Relaxed structures: Ge/Si0.8125Ge0.1875 on Si0.75Ge0.25(001)

Each layer is strained to the substrate's lattice, and an alloy is one quasirandom cell.

A superlattice of the two layers (Ge57Si39), relaxed in r2SCAN:
96
Lattice="7.7584 0 0 0 7.7584 0 0 0 33.6756" pbc="T T T"
Ge 0.011 3.882 0.713
Ge 3.868 3.882 0.706
Ge -0.001 7.754 0.713
Ge 3.879 7.754 0.706
Ge 5.817 0 2.159
Ge 1.941 3.884 2.169
Ge 5.817 3.879 2.151
Ge 1.941 7.753 2.16
Ge 1.94 1.938 3.602
Ge 5.818 1.941 3.6
Ge 1.94 5.82 3.61
Ge 5.818 5.817 3.6
Ge 0 1.94 5.046
Ge 3.879 1.94 5.048
Ge 3.881 5.819 5.05
Ge 7.756 5.819 5.049
Ge 3.88 0 6.493
Ge 7.757 0 6.492
Ge -0.001 3.879 6.492
Ge 3.88 3.879 6.493
Ge 1.939 0 7.937
Ge 5.819 0.001 7.938
Ge 1.939 3.879 7.937
Ge 5.819 3.879 7.938
Ge 1.939 1.94 9.383
Ge 5.819 1.939 9.383
Ge 1.939 5.819 9.383
Ge 5.819 5.819 9.383
Ge -0.001 1.94 10.828
Ge 3.88 1.94 10.827
Ge 0 5.819 10.828
Ge 3.879 5.819 10.828
Ge 0.001 0.001 12.273
Ge 3.878 0.001 12.273
Ge 3.881 3.879 12.273
Ge 7.756 3.879 12.273
Ge 1.94 0.002 13.721
Ge 5.819 0.001 13.716
Ge 1.94 3.878 13.713
Ge 5.819 3.879 13.724
Ge 1.941 1.946 15.165
Ge 5.818 1.935 15.166
Ge 1.941 5.814 15.156
Ge 5.818 5.825 15.165
Ge 0.001 1.94 16.617
Ge 3.879 1.94 16.617
Ge 0.006 5.82 16.609
Ge 3.873 5.82 16.61
Si 3.898 3.884 18
Si 7.74 3.884 18
Si 0.029 7.756 18
Si 3.849 7.755 18
Ge 5.817 7.734 19.349
Si 1.941 0 19.376
Ge 1.942 3.879 19.376
Si 5.817 3.903 19.35
Si 1.941 5.842 20.75
Si 5.818 5.795 20.74
Si 1.941 1.916 20.752
Ge 5.818 1.965 20.751
Si 0.025 1.939 22.113
Si 3.855 1.939 22.123
Si 3.884 5.818 22.093
Si 7.754 5.818 22.084
Si 0.004 3.886 23.44
Si 7.755 7.75 23.44
Si 3.877 3.887 23.456
Si 3.884 7.75 23.456
Si 5.828 -0.001 24.801
Si 1.932 3.908 24.784
Si 5.828 3.879 24.801
Si 1.932 7.73 24.784
Ge 1.914 1.943 26.147
Si 5.844 1.936 26.149
Si 1.914 5.815 26.146
Si 5.844 5.822 26.147
Ge 3.906 1.94 27.548
Si 7.733 1.94 27.544
Si 0.003 5.819 27.517
Ge 3.876 5.819 27.518
Si 3.903 3.889 28.919
Si 7.734 3.887 28.876
Si 0.023 7.751 28.876
Si 3.855 7.75 28.919
Ge 1.931 3.88 30.27
Si 5.827 3.91 30.257
Ge 5.827 7.726 30.256
Si 1.93 7.757 30.27
Si 1.933 1.915 31.645
Ge 5.824 1.965 31.647
Si 1.933 5.842 31.645
Si 5.825 5.794 31.655
Si 0.025 1.939 33.011
Si 3.853 1.939 33.001
Si 0.003 5.818 32.992
Si 3.876 5.818 32.982
